Relaxed point defects in SrBiO3 (P21/c)

Each is one defect in a periodic cell, named by the atoms that it adds and removes. Nearby atoms may have rearranged, and its site needn't be the most stable one. Unless it was free, the lattice is the bulk crystal's, which may come from another functional.

Bi in place of one O atom (Bi17O47Sr16, charge +7), loosely relaxed in r2SCAN:
80
Lattice="-11.895 0 0.0002 -5.934 6.1284 8.4952 5.934 6.1284 -8.4952" pbc="T T T"
Bi -5.393 4.947 -6.581
Sr -2.365 5.948 -6.499
O 0.47 6.421 -6.448
Sr 2.947 5.903 -6.325
O -7.038 4.155 -4.86
O -1.7 7.555 -4.755
O -1.304 4.352 -4.707
O -7.717 7.569 -4.748
Bi -3.03 3.146 -4.191
Bi 0.017 6.194 -4.237
Bi -2.961 9.188 -4.24
Bi 2.905 9.196 -4.227
O 1.925 4.849 -3.918
Bi -6.017 6.32 -3.932
O 1.234 7.97 -3.783
O -4.265 4.828 -3.684
O -4.67 8.012 -3.666
Sr 0.046 3.429 -2.413
O -8.294 2.915 -2.27
Sr -5.862 3.345 -2.18
O -8.414 9.005 -2.168
O -2.373 9.01 -2.223
O -0.6 5.901 -2.092
Sr -3.044 6.403 -2.052
O -2.45 2.869 -2.035
O -6.634 5.958 -1.952
Sr -9.104 6.412 -2.039
Sr 0.064 9.42 -2.007
Sr -5.882 9.453 -1.963
O -10.649 1.905 -0.953
O -4.714 1.842 -0.515
O -10.275 4.826 -0.49
Bi -0.098 0.436 -0.399
O -4.267 4.843 -0.411
O -4.728 7.807 -0.359
O -4.096 11.117 -0.354
O -10.731 7.722 -0.278
Bi -8.933 3.087 -0.085
Bi -0.062 6.005 -0.063
Bi -5.814 0.032 -0.04
Bi -3.042 3.096 0.009
Bi -8.862 9.205 0.003
Bi -2.894 9.16 0.033
O -10.074 11.313 0.04
Bi -5.974 6.138 0.094
O -7.517 1.266 0.181
O -1.321 4.334 0.43
O -1.77 7.195 0.405
O -7.003 10.501 0.402
O -1.863 1.443 0.517
O -7.181 4.472 0.465
O -7.603 7.417 0.56
O -0.826 10.179 0.61
Sr -6.05 2.88 2.088
O -3.57 3.339 2.113
Sr -8.879 5.834 2.147
O -11.474 5.857 2.12
O -5.351 6.303 2.137
Sr -12.017 3.104 2.236
O -9.499 3.142 2.218
Sr -2.943 5.821 2.161
Sr -12.154 8.25 2.157
Sr -5.936 8.901 2.17
O -3.454 9.336 2.178
O -9.878 9.52 2.223
O -7.259 4.445 3.73
O -13.248 4.409 3.949
O -13.677 7.286 3.926
O -7.617 7.436 3.89
Bi -5.958 6.13 4.195
Bi -14.773 9.2 4.204
Bi -11.899 6.018 4.323
O -10.641 7.743 4.525
O -4.678 7.909 4.507
O -10.173 4.78 4.667
O -4.306 4.863 4.718
O -6.627 5.823 6.24
Sr -14.835 6.44 6.34
Sr -9.062 6.43 6.256
O -12.341 5.864 6.4

Bi in place of one O atom (Bi17O47Sr16, charge -1), loosely relaxed in r2SCAN:
80
Lattice="-11.895 0 0.0002 -5.934 6.1284 8.4952 5.934 6.1284 -8.4952" pbc="T T T"
Bi -5.434 5.252 -6.977
Sr -2.342 5.799 -6.431
O 0.491 6.395 -6.413
Sr 2.93 5.952 -6.053
O -6.821 4.561 -5.338
O -1.814 7.532 -4.921
O -1.183 4.334 -4.791
O -7.859 7.495 -4.366
Bi -3.048 3.144 -4.238
Bi -0.032 6.22 -4.136
Bi 2.846 9.232 -4.109
Bi -5.848 6.213 -4.009
O 1.853 5.056 -3.806
O -4.645 8.062 -3.65
O 1.191 8.053 -3.626
O -4.217 4.923 -3.391
Sr 0.3 3.52 -2.39
O -2.178 8.829 -2.345
O -8.23 2.763 -2.137
O -6.63 5.832 -2.09
Sr -9.017 6.519 -2.053
Sr -5.909 9.501 -2.068
Sr -5.854 3.346 -1.963
O -8.394 9.076 -2.023
O -0.729 5.755 -1.946
Sr -3.061 6.528 -1.94
Sr 0.127 9.574 -1.924
O -1.694 2.171 -1.754
O -10.629 1.809 -0.929
Bi -0.542 0.686 -0.731
O -4.135 11.083 -0.558
O -4.681 1.708 -0.473
O -10.194 4.89 -0.521
O -4.783 7.908 -0.47
O -4.224 4.939 -0.355
O -10.737 7.799 -0.371
O -10.03 11.044 -0.313
Bi -8.927 3.004 -0.089
Bi -0.025 6.029 0.032
Bi -5.919 6.116 -0.003
Bi -2.927 9.259 0.007
Bi -5.831 12.237 -0.018
Bi -8.897 9.17 0.076
Bi -2.867 3.024 0.18
O -7.559 1.193 0.329
O -7.051 4.321 0.336
O -7.675 7.192 0.258
O -0.78 10.172 0.444
O -1.757 7.212 0.498
O -6.967 10.445 0.455
O -1.143 4.361 0.756
O -1.667 1.41 1.092
Sr -6.058 2.776 2.036
Sr -8.827 5.69 1.959
O -11.24 6.167 2.041
O -5.382 6.351 2.005
O -3.587 9.606 2.012
O -9.606 3.151 2.239
Sr -3.004 5.767 2.165
Sr -12.133 8.461 2.205
Sr -5.913 8.859 2.186
O -3.652 3.278 2.306
O -9.931 9.884 2.31
Sr -12.014 2.901 2.461
O -7.275 4.33 3.481
O -7.889 7.417 3.468
O -13.76 7.231 3.728
O -13.275 4.251 4.008
Bi -8.85 3.068 4.233
Bi -6.148 6.136 4.167
Bi -14.792 9.208 4.2
Bi -11.955 6.086 4.259
O -4.73 8.134 4.428
O -10.088 4.712 4.671
O -10.876 8.019 4.691
O -4.212 4.829 4.833
O -7.086 5.541 6.132
Sr -9.326 6.466 6.117
Sr -14.874 6.378 6.376
O -12.407 5.866 6.463

Bi in place of one O atom (Bi17O47Sr16, charge -3), relaxed in r2SCAN:
80
Lattice="-11.895 0 0.0002 -5.934 6.1284 8.4952 5.934 6.1284 -8.4952" pbc="T T T"
Sr -2.323 5.671 -6.577
Sr 2.967 5.885 -6.437
O 0.445 6.326 -6.31
Bi -5.244 5.553 -5.335
O -6.973 4.464 -5.202
O -7.712 7.384 -4.954
O -1.188 4.379 -4.713
O -1.878 7.205 -4.73
Bi -8.854 3.137 -4.303
Bi -3.057 3.029 -4.176
Bi -0.046 6.125 -4.247
O -4.811 8.229 -4.122
O 1.706 4.973 -3.937
O 1.008 7.93 -3.845
O -4.496 4.978 -3.436
Bi -6.407 6.965 -3.003
O -2.356 8.767 -2.255
Sr -5.614 9.851 -2.279
O -0.473 5.816 -2.197
Sr 0.005 9.532 -2.172
O -2.339 2.951 -2.078
Sr 0.111 3.304 -2.083
Sr -9.475 6.386 -2.128
O -7.828 8.444 -2.103
O -8.289 2.733 -1.957
Sr -5.892 3.402 -1.969
Sr -2.934 6.297 -2.01
O -7.283 5.449 -1.805
O -5.091 7.596 -1.309
O -10.101 10.965 -0.796
O -4.091 11.116 -0.69
O -10.736 7.933 -0.613
O -10.107 4.663 -0.549
O -10.631 1.799 -0.421
O -4.665 1.94 -0.368
O -4.087 4.791 -0.365
Bi -8.788 9.091 -0.112
Bi -3.089 9.135 -0.102
Bi -11.784 12.145 -0.075
Bi -8.908 3.041 0.028
Bi -2.948 3.059 0.015
Bi -11.859 6.093 0.071
O -1.257 10.253 0.084
Bi -6.08 6.09 0.168
O -1.829 1.283 0.365
O -1.858 7.252 0.373
O -7.742 1.364 0.519
O -1.244 4.183 0.467
O -6.926 10.343 0.462
O -7.267 4.204 0.738
O -7.697 7.434 0.911
Sr -12.195 8.766 1.801
O -9.629 3.263 2.012
Sr -12.025 2.709 2.135
O -3.587 3.248 2.079
Sr -2.847 5.764 2.134
O -11.037 6.597 2.101
O -5.102 6.628 2.122
O -3.535 9.57 2.109
Sr -5.986 2.678 2.161
O -10.094 10.121 2.159
Sr -8.789 5.739 2.324
Sr -5.931 8.951 2.284
O -13.607 7.453 3.587
O -13.027 4.283 3.674
O -7.04 4.269 3.857
O -7.774 7.374 3.957
Bi -8.851 3.032 4.197
Bi -14.796 3.073 4.187
Bi -11.844 6.242 4.185
Bi -5.81 6.179 4.174
O -3.986 5.058 4.526
O -9.902 4.921 4.642
O -4.707 8.082 4.676
O -10.691 7.979 5.01
O -12.658 5.885 6.339
Sr -14.986 6.516 6.291
Sr -8.83 6.504 6.322
O -6.42 6.04 6.431
Bi -11.814 6.152 8.346

O in place of one Sr atom (Bi16O49Sr15, charge +2), loosely relaxed in r2SCAN:
80
Lattice="-11.895 0 0.0002 -5.934 6.1284 8.4952 5.934 6.1284 -8.4952" pbc="T T T"
Bi -0.033 6.067 -8.409
Sr 3.016 5.719 -6.42
O -5.52 6.274 -6.441
O 0.595 6.375 -6.424
Sr -3.003 5.843 -6.321
O -7.767 7.482 -5.063
O -7.25 4.22 -4.703
O -1.807 7.357 -4.632
O -1.277 4.197 -4.5
Bi -2.969 9.12 -4.284
Bi -6.11 6.137 -4.247
Bi 0.059 6.136 -4.196
O 1.638 4.576 -4.068
O 1.102 8.126 -4.066
O -4.204 4.768 -3.868
O -4.666 7.914 -3.911
O -8.16 8.672 -2.466
O -8.263 2.674 -2.194
Sr 0.02 3.328 -2.154
Sr -3.169 6.324 -2.17
Sr -5.673 9.418 -2.164
O -2.494 2.818 -2.109
Sr -5.844 3.344 -2.13
O -0.617 5.917 -2.067
O -2.491 8.953 -2.115
Sr 0.073 9.42 -2.139
O -6.15 5.968 -2.029
O -7.955 10.027 -1.896
O -10.727 1.704 -0.408
O -4.695 1.764 -0.404
O -4.205 4.75 -0.412
O -4.666 7.858 -0.423
O -10.266 10.991 -0.407
O -10.927 7.986 -0.253
O -4.204 10.901 -0.336
O -10.408 4.638 -0.238
Bi -8.916 3.03 -0.069
Bi -3.007 3.031 -0.017
Bi -5.985 6.12 0.046
Bi -0.003 6.134 -0.044
Bi -2.969 9.113 0.013
Bi -0.035 12.213 -0.028
Bi -8.892 9.108 0.057
O -1.803 1.26 0.341
O -7.182 4.349 0.428
O -1.322 4.29 0.362
O -1.805 7.322 0.402
O -1.286 10.447 0.445
O -7.669 1.258 0.451
O -7.531 7.407 0.711
O -7.196 10.603 0.77
Sr -11.901 2.793 1.978
O -3.628 3.301 2.034
Sr -6.072 2.745 2.123
O -9.405 3.181 2.146
Sr -2.901 5.814 2.095
O -11.397 6.272 2.078
O -5.348 6.256 2.069
Sr -11.953 8.875 2.099
O -3.474 9.25 2.094
Sr -8.882 5.788 2.162
O -9.51 9.41 2.196
Sr -5.988 8.923 2.27
O -13.212 4.253 3.613
O -13.697 7.401 3.751
O -7.216 4.212 3.858
O -7.806 7.395 3.898
Bi -2.981 2.981 4.07
Bi -11.926 6.064 4.22
Bi -8.96 9.168 4.238
Bi -5.929 6.07 4.269
Bi -14.84 9.106 4.27
O -10.077 4.738 4.632
O -4.088 4.733 4.663
O -10.648 7.947 4.654
O -4.662 7.887 4.698
Sr -9.065 6.379 6.349
O -6.578 5.826 6.446
Sr -14.868 6.239 6.384
O -12.201 6 6.494

O in place of one Sr atom (Bi16O49Sr15, charge +4, atomic moments summing to 1.7 μB), loosely relaxed in r2SCAN:
80
Lattice="-11.895 0 0.0002 -5.934 6.1284 8.4952 5.934 6.1284 -8.4952" pbc="T T T"
Bi -0.022 6.133 -8.467
Sr -2.95 5.795 -6.427
Sr 2.997 5.784 -6.37
O -5.457 6.346 -6.38
O 0.481 6.318 -6.348
O -7.646 7.51 -4.846
O -7.256 4.365 -4.654
O -1.332 4.367 -4.68
O -1.747 7.397 -4.73
Bi -3.034 3.071 -4.256
Bi -2.999 9.161 -4.257
Bi -6.027 6.141 -4.235
Bi -0.036 6.123 -4.236
Bi -8.937 9.117 -4.226
O 1.455 4.565 -4.13
O 1.081 7.996 -4.001
O -4.271 4.768 -3.878
O -4.716 7.915 -3.884
O -8.265 2.685 -2.192
Sr -0.116 3.214 -2.245
O -0.634 5.873 -2.224
O -8.727 6.431 -2.19
O -2.519 8.984 -2.153
O -8.409 9.308 -2.201
O -2.618 2.909 -2.113
Sr -5.813 3.353 -2.057
O -6.038 5.976 -2.056
Sr -3.181 6.333 -2.086
Sr -5.874 9.45 -2.084
Sr 0.021 9.485 -2.145
O -9.415 5.543 -1.7
O -10.845 1.801 -0.372
O -4.73 1.778 -0.301
O -4.753 7.928 -0.309
O -10.971 8.172 -0.256
O -4.222 10.99 -0.287
O -10.186 11.11 -0.325
O -4.185 4.829 -0.239
Bi 0.017 6.19 -0.067
Bi -0.01 0.017 0.011
Bi -8.879 3.049 -0.037
Bi -8.978 9.073 -0.03
Bi -2.958 9.146 0.008
Bi -2.954 3.051 0.058
Bi -5.974 6.131 0.08
O -1.855 1.152 0.315
O -1.205 4.183 0.338
O -1.777 7.23 0.339
O -7.738 1.307 0.418
O -7.086 4.332 0.443
O -7.178 10.588 0.407
O -1.229 10.56 0.44
O -7.61 7.371 0.643
Sr -11.928 2.813 2.127
Sr -2.899 5.829 2.133
Sr -11.971 8.928 2.099
Sr -5.958 9.015 2.138
Sr -6.001 2.8 2.173
O -3.473 3.231 2.164
O -9.423 3.333 2.188
O -11.312 6.294 2.218
O -5.409 6.332 2.177
O -3.366 9.233 2.152
O -9.467 9.302 2.193
Sr -8.798 5.907 2.332
O -13.144 4.41 3.822
O -13.555 7.402 3.785
O -7.232 4.401 3.916
O -7.621 7.496 4.011
Bi -11.873 6.111 4.245
Bi -5.908 6.116 4.289
Bi -14.825 9.13 4.29
O -4.242 4.788 4.619
O -10.175 4.836 4.713
O -10.635 7.835 4.73
O -4.619 7.791 4.726
O -12.348 5.931 6.358
O -6.494 5.916 6.408
Sr -14.871 6.234 6.381
Sr -9.003 6.383 6.446

O in place of one Sr atom (Bi16O49Sr15, charge -2), loosely relaxed in r2SCAN:
80
Lattice="-11.895 0 0.0002 -5.934 6.1284 8.4952 5.934 6.1284 -8.4952" pbc="T T T"
Sr 3.024 5.755 -6.491
O 0.598 6.312 -6.469
Sr -2.935 5.775 -6.375
O -5.383 6.419 -6.44
O -7.79 7.577 -5.135
O -7.265 4.284 -4.719
O -1.303 4.317 -4.7
O -1.868 7.361 -4.695
Bi -2.995 3.084 -4.264
Bi -6.158 6.26 -4.285
Bi 0.072 6.119 -4.165
Bi -2.967 9.147 -4.238
O 1.121 8.177 -4.005
O 1.667 4.605 -3.775
O -4.19 4.781 -3.811
O -4.705 8.016 -3.798
O -7.236 7.026 -2.329
O -8.481 9.389 -2.278
O -8.218 2.685 -2.235
O -2.39 2.866 -2.223
Sr -5.83 3.368 -2.213
Sr -3.113 6.377 -2.187
O -2.329 8.88 -2.211
Sr 0.089 3.35 -2.087
Sr -5.991 9.384 -2.112
Sr 0.104 9.49 -2.144
O -0.67 5.864 -2.019
O -6.565 5.792 -1.865
O -4.855 1.725 -0.529
O -4.309 4.889 -0.509
O -4.806 7.829 -0.534
O -10.722 1.73 -0.447
O -10.166 11.027 -0.357
O -4.196 11.082 -0.415
O -10.337 4.771 -0.296
O -10.958 8.013 -0.305
Bi -8.92 9.019 -0.063
Bi -8.857 3.088 -0.046
Bi -3.025 3.079 0.012
Bi -0.006 6.126 -0.011
Bi -2.981 9.124 -0.009
Bi -11.876 12.231 0.013
Bi -5.958 12.222 -0.002
Bi -5.923 6.135 0.162
O -1.732 1.145 0.296
O -7.672 1.156 0.487
O -1.235 4.408 0.479
O -1.751 7.269 0.461
O -7.093 10.467 0.46
O -1.157 10.505 0.494
O -7.068 4.425 0.692
O -7.535 7.369 0.748
Sr -11.904 2.841 1.991
O -11.298 6.333 2.05
O -5.151 6.486 2.079
Sr -11.965 8.87 2.103
Sr -6.064 2.67 2.198
O -9.462 3.259 2.208
O -3.675 3.387 2.174
Sr -8.858 5.786 2.207
Sr -2.797 5.801 2.183
Sr -6.024 8.967 2.189
O -9.518 9.399 2.172
O -3.572 9.381 2.215
O -13.133 4.236 3.719
O -13.662 7.471 3.721
O -7.78 7.473 3.814
O -7.189 4.209 3.861
Bi -2.986 3.06 4.181
Bi -5.885 6.122 4.237
Bi -11.867 6.091 4.263
Bi -14.853 9.163 4.267
O -4.046 4.923 4.585
O -9.976 4.827 4.708
O -10.621 7.975 4.682
O -4.642 7.916 4.782
Sr -14.917 6.299 6.403
Sr -8.939 6.451 6.385
O -12.479 5.822 6.469
O -6.476 5.837 6.461

O in place of one Sr atom (Bi16O49Sr15, charge -4), loosely relaxed in r2SCAN:
80
Lattice="-11.895 0 0.0002 -5.934 6.1284 8.4952 5.934 6.1284 -8.4952" pbc="T T T"
Sr 2.999 5.723 -6.533
O -5.269 6.411 -6.479
O 0.599 6.368 -6.452
Sr -2.896 5.725 -6.357
O -7.653 7.405 -5.336
O -7.21 4.216 -4.676
O -1.295 4.274 -4.681
O -1.929 7.311 -4.683
Bi -6.145 6.247 -4.371
Bi -2.989 3.072 -4.244
Bi -2.975 9.148 -4.245
Bi 2.948 9.056 -4.239
Bi 0.039 6.179 -4.145
O 0.832 8.201 -3.961
O 1.732 4.663 -3.81
O -4.147 4.781 -3.787
O -4.711 8.019 -3.813
O -7.257 7.086 -2.367
O -8.238 2.659 -2.223
O -2.347 2.834 -2.233
Sr -5.847 3.397 -2.244
Sr -3.15 6.39 -2.228
O -2.32 8.877 -2.213
Sr 0.076 3.388 -2.135
Sr -5.983 9.409 -2.136
Sr 0.088 9.507 -2.086
O -8.437 9.635 -2.051
O -0.716 5.876 -1.999
O -6.529 5.879 -1.911
O -4.325 4.875 -0.576
O -4.786 7.832 -0.566
O -10.764 1.754 -0.488
O -4.877 1.75 -0.522
O -4.182 11.097 -0.378
O -10.341 4.781 -0.344
O -10.957 7.987 -0.334
O -10.189 11.042 -0.341
Bi -8.893 3.051 -0.05
Bi -3.056 3.082 0.034
Bi -0.016 6.125 -0.004
Bi -8.902 9.055 -0.037
Bi -2.974 9.101 -0.006
Bi -11.88 12.241 0.016
Bi -5.95 12.233 0.021
Bi -5.903 6.132 0.148
O -1.76 1.105 0.241
O -7.689 1.145 0.495
O -1.234 4.416 0.506
O -1.748 7.27 0.541
O -7.077 10.481 0.548
O -1.131 10.492 0.517
O -7.075 4.42 0.631
O -7.495 7.379 0.719
Sr -11.925 2.821 2.01
O -11.254 6.342 2.045
O -3.724 3.39 2.102
O -5.123 6.472 2.059
Sr -11.959 8.843 2.126
Sr -6.061 2.705 2.202
O -9.491 3.269 2.198
Sr -8.824 5.786 2.176
O -9.563 9.421 2.238
O -3.563 9.37 2.204
Sr -2.793 5.728 2.26
Sr -6.022 8.931 2.252
O -13.014 4.259 3.722
O -7.249 4.255 3.798
O -13.688 7.44 3.754
O -7.818 7.45 3.778
Bi -5.867 6.106 4.245
Bi -11.847 6.055 4.251
Bi -14.858 9.151 4.271
O -4.049 4.978 4.58
O -9.982 4.821 4.738
O -10.608 7.997 4.724
O -4.72 7.978 4.707
Sr -14.865 6.197 6.411
Sr -8.95 6.471 6.391
O -12.422 5.833 6.493
O -6.484 5.828 6.457

O in place of one Sr atom (Bi16O49Sr15, charge +3, atomic moments summing to 0.8 μB), loosely relaxed in r2SCAN:
80
Lattice="-11.895 0 0.0002 -5.934 6.1284 8.4952 5.934 6.1284 -8.4952" pbc="T T T"
O 0.552 6.319 -6.457
Sr -2.924 5.767 -6.405
Sr 3.042 5.813 -6.41
O -5.456 6.305 -6.432
O -7.705 7.545 -4.91
O -1.784 7.476 -4.766
O -7.245 4.304 -4.663
O -1.314 4.303 -4.656
Bi 2.965 9.145 -4.259
Bi -6.055 6.161 -4.235
Bi 0.032 6.163 -4.192
O 1.546 4.5 -3.986
O 1.123 8.155 -4.007
O -4.231 4.747 -3.879
O -4.721 7.999 -3.885
O -8.379 9.321 -2.261
O -8.251 2.646 -2.221
O -2.548 2.895 -2.187
Sr -0.025 3.296 -2.223
Sr -5.828 3.373 -2.154
O -2.514 9.018 -2.161
Sr 0.027 9.497 -2.151
O -0.706 5.965 -2.067
Sr -3.236 6.381 -2.143
Sr -5.866 9.464 -2.104
O -6.074 5.99 -2.023
O -9.189 5.979 -1.324
O -10.106 5.16 -0.814
O -10.779 1.802 -0.418
O -4.781 1.774 -0.419
O -10.2 11.038 -0.393
O -4.199 11.01 -0.39
O -4.756 7.946 -0.334
O -4.138 4.961 -0.208
O -11.03 8.092 -0.248
Bi -8.94 9.013 -0.077
Bi -8.822 2.973 -0.05
Bi -2.949 3.082 0.01
Bi -0.129 6.241 -0.047
Bi -2.972 9.184 -0.007
Bi -5.922 12.253 -0.002
Bi -5.954 6.133 0.072
O -1.762 1.161 0.273
O -1.046 4.317 0.324
O -7.698 1.17 0.39
O -1.86 7.327 0.438
O -7.108 10.536 0.374
O -1.222 10.517 0.37
O -7.053 4.371 0.489
O -7.519 7.411 0.685
Sr -11.915 2.795 2.112
O -11.335 6.283 2.063
Sr -11.944 8.97 2.101
O -3.392 9.299 2.122
Sr -5.961 2.781 2.17
O -9.435 3.346 2.168
O -3.445 3.293 2.167
Sr -2.93 5.842 2.169
Sr -8.789 5.872 2.226
O -5.37 6.383 2.196
Sr -5.956 9.023 2.151
O -9.432 9.297 2.162
O -13.146 4.405 3.79
O -13.56 7.404 3.782
O -7.165 4.415 3.861
O -7.639 7.388 3.973
Bi -8.926 3.047 4.208
Bi -11.863 6.11 4.197
Bi -8.921 9.203 4.215
Bi -5.91 6.128 4.264
Bi -14.823 9.143 4.278
O -10.123 4.883 4.613
O -4.199 4.901 4.57
O -10.618 7.867 4.61
O -4.668 7.785 4.705
O -6.474 5.902 6.343
O -12.314 5.916 6.351
Sr -14.851 6.219 6.363
Sr -8.978 6.416 6.383
Bi -17.803 6.142 8.468

O in place of one Sr atom (Bi16O49Sr15, charge -3, atomic moments summing to 0.9 μB), loosely relaxed in r2SCAN:
80
Lattice="-11.895 0 0.0002 -5.934 6.1284 8.4952 5.934 6.1284 -8.4952" pbc="T T T"
Sr 3.021 5.738 -6.503
O 0.605 6.337 -6.463
O -5.338 6.416 -6.453
Sr -2.922 5.757 -6.368
O -7.712 7.493 -5.218
O -7.228 4.25 -4.704
O -1.294 4.296 -4.693
O -1.885 7.343 -4.705
Bi -2.993 3.081 -4.255
Bi -6.144 6.253 -4.309
Bi 2.957 9.128 -4.278
Bi 0.062 6.148 -4.164
Bi -2.965 9.148 -4.238
O 0.99 8.174 -3.993
O 1.698 4.643 -3.822
O -4.169 4.796 -3.807
O -4.691 8.005 -3.782
O -7.245 7.038 -2.366
O -8.238 2.678 -2.225
O -2.375 2.868 -2.223
Sr -5.848 3.38 -2.233
Sr -3.109 6.382 -2.209
O -2.293 8.868 -2.213
O -8.477 9.472 -2.155
Sr 0.088 3.373 -2.11
Sr -5.999 9.391 -2.12
Sr 0.129 9.505 -2.128
O -0.679 5.873 -2.008
O -6.7 5.773 -1.849
O -4.325 4.883 -0.563
O -4.799 7.813 -0.573
O -10.739 1.741 -0.469
O -4.87 1.741 -0.531
O -4.181 11.1 -0.397
O -10.352 4.761 -0.318
O -10.95 8.005 -0.311
O -10.172 11.044 -0.35
Bi -8.868 3.081 -0.041
Bi -3.046 3.089 0.02
Bi -0.008 6.128 -0.003
Bi -8.911 9.037 -0.043
Bi -2.968 9.118 -0.018
Bi -11.876 12.237 0.012
Bi -5.953 12.228 0.006
Bi -5.928 6.13 0.141
O -1.737 1.139 0.28
O -7.682 1.148 0.488
O -1.252 4.429 0.495
O -1.741 7.282 0.515
O -7.074 10.47 0.499
O -1.149 10.497 0.502
O -7.072 4.418 0.685
O -7.529 7.378 0.734
Sr -11.92 2.841 1.981
O -11.267 6.339 2.049
O -3.694 3.389 2.128
O -5.153 6.472 2.061
Sr -11.961 8.853 2.11
Sr -6.057 2.684 2.203
O -9.482 3.268 2.207
Sr -8.837 5.787 2.208
Sr -2.8 5.773 2.224
Sr -6.012 8.948 2.219
O -9.535 9.408 2.201
O -3.552 9.361 2.197
O -13.058 4.254 3.72
O -7.208 4.235 3.836
O -13.671 7.443 3.756
O -7.795 7.457 3.813
Bi -5.876 6.112 4.242
Bi -11.855 6.068 4.257
Bi -14.85 9.16 4.265
O -4.058 4.958 4.592
O -9.974 4.822 4.738
O -10.622 7.992 4.699
O -4.684 7.957 4.738
Sr -14.9 6.272 6.398
Sr -8.944 6.47 6.386
O -12.461 5.82 6.478
O -6.49 5.835 6.46

O in place of one Bi atom (Bi15O49Sr16, charge +1), loosely relaxed in r2SCAN:
80
Lattice="-11.895 0 0.0002 -5.934 6.1284 8.4952 5.934 6.1284 -8.4952" pbc="T T T"
Sr -3.336 5.919 -6.74
Sr 3.312 5.777 -6.532
O 0.618 6.29 -6.342
O -5.698 6.159 -6.147
O -1.831 7.392 -4.732
O -7.2 4.251 -4.639
O -1.153 4.323 -4.607
O -7.744 7.33 -4.599
Bi -0.009 6.099 -4.302
Bi -2.996 9.151 -4.256
Bi 2.951 9.17 -4.224
Bi -6.002 6.1 -4.146
O 1.189 7.896 -3.854
O 1.742 4.763 -3.822
O -4.359 4.842 -3.686
O -4.703 7.857 -3.72
Sr -0.118 3.237 -2.288
O -8.417 2.868 -2.151
O -0.446 5.847 -2.186
O -6.632 5.859 -2.168
Sr -9.096 6.416 -2.184
O -2.392 8.958 -2.192
O -2.545 2.88 -2.051
Sr -5.872 3.288 -2.126
Sr -2.964 6.349 -2.138
O -8.293 8.831 -2.085
Sr -5.888 9.49 -2.107
Sr 0.092 9.792 -1.823
O -9.907 10.815 -0.462
O -4.111 4.858 -0.43
O -10.644 7.993 -0.41
O -4.708 7.999 -0.414
O -4.176 10.932 -0.408
O -4.843 1.94 -0.299
O -10.818 2.347 -0.302
O -9.867 5.039 -0.237
O -10.645 0.944 -0.081
Bi -3.039 3.074 0.027
Bi -8.828 3.193 0.023
Bi -11.872 6.097 -0.001
Bi -5.941 6.12 0.017
Bi -8.865 9.13 -0.01
Bi -2.99 9.141 -0.028
Bi -5.966 12.223 0.017
O -7.763 1.286 0.321
O -1.884 7.364 0.314
O -1.345 10.303 0.294
O -1.989 1.359 0.377
O -1.303 4.263 0.441
O -7.078 10.286 0.354
O -7.069 4.249 0.467
O -7.753 7.446 0.573
Sr -12.075 2.48 1.907
Sr -11.988 8.989 2.014
O -9.536 9.453 2.022
Sr -5.967 2.713 2.139
O -3.557 3.347 2.124
Sr -2.82 5.82 2.116
Sr -6.004 8.912 2.146
O -3.49 9.335 2.136
O -9.554 3.205 2.191
Sr -8.938 5.869 2.18
O -5.292 6.329 2.193
O -11.447 6.378 2.212
O -7.25 4.336 3.703
O -7.573 7.391 3.741
O -13.117 4.314 3.852
O -13.662 7.409 3.856
Bi -5.95 6.09 4.172
Bi -8.969 9.197 4.198
Bi -2.974 9.166 4.241
Bi -11.911 6.104 4.297
O -4.695 7.909 4.635
O -10.098 4.781 4.721
O -4.242 4.851 4.659
O -10.663 7.752 4.78
O -6.406 6.06 6.147
O -12.51 5.875 6.343
Sr -15.099 6.404 6.454
Sr -8.783 6.41 6.565

O in place of one Bi atom (Bi15O49Sr16, charge +3), loosely relaxed in r2SCAN:
80
Lattice="-11.895 0 0.0002 -5.934 6.1284 8.4952 5.934 6.1284 -8.4952" pbc="T T T"
Sr -3.277 5.921 -6.639
Sr 3.284 5.783 -6.541
O 0.554 6.282 -6.38
O -5.68 6.196 -6.141
O -1.831 7.459 -4.728
O -7.223 4.286 -4.608
O -7.798 7.352 -4.601
O -1.278 4.253 -4.519
Bi -0.017 6.139 -4.299
Bi -2.999 9.178 -4.253
Bi -5.989 6.113 -4.154
Bi 2.96 9.173 -4.243
O 1.715 4.715 -3.817
O 1.237 8 -3.825
O -4.27 4.78 -3.746
O -4.694 7.841 -3.706
O -2.526 2.793 -2.155
Sr -5.896 3.259 -2.176
Sr -0.053 3.319 -2.237
O -6.556 5.874 -2.17
Sr -9.082 6.398 -2.197
O -2.413 9.004 -2.174
O -8.421 2.832 -2.138
O -0.425 5.937 -2.143
Sr -2.97 6.379 -2.133
O -8.341 8.89 -2.144
Sr -5.881 9.512 -2.116
Sr 0.104 9.685 -1.814
O -4.136 4.815 -0.438
O -4.716 8.019 -0.408
O -4.16 10.934 -0.407
O -4.846 1.942 -0.314
O -10.774 2.227 -0.317
O -9.988 4.933 -0.346
O -10.617 7.947 -0.326
O -9.968 10.763 -0.33
Bi -3.054 3.06 0.002
Bi -8.842 3.177 0.018
Bi -5.933 6.122 0.003
Bi -0.008 6.106 -0.003
Bi -8.845 9.121 -0.002
Bi -3 9.14 -0.003
Bi -5.953 12.24 -0.004
O -10.702 0.864 0.051
O -1.982 1.367 0.327
O -1.304 4.244 0.338
O -1.919 7.328 0.289
O -7.095 10.312 0.339
O -1.35 10.29 0.298
O -7.803 1.316 0.364
O -7.138 4.277 0.46
O -7.733 7.423 0.499
Sr -12.06 2.517 1.898
Sr -5.997 2.74 2.126
O -3.539 3.312 2.149
Sr -2.844 5.826 2.141
O -11.504 6.301 2.13
Sr -11.944 8.998 2.073
O -3.521 9.367 2.133
O -9.528 3.247 2.162
Sr -8.948 5.885 2.179
O -5.375 6.327 2.194
Sr -6.016 8.948 2.171
O -9.419 9.402 2.162
O -7.229 4.386 3.716
O -13.148 4.214 3.827
O -7.651 7.425 3.812
O -13.654 7.492 3.792
Bi -5.925 6.091 4.183
Bi -8.939 9.178 4.247
Bi -2.985 9.164 4.239
Bi -11.919 6.106 4.279
O -10.644 7.952 4.532
O -4.12 4.865 4.599
O -4.72 7.923 4.606
O -10.08 4.788 4.699
O -6.234 6.004 6.173
O -12.476 5.956 6.37
Sr -15.177 6.379 6.546
Sr -8.637 6.295 6.61
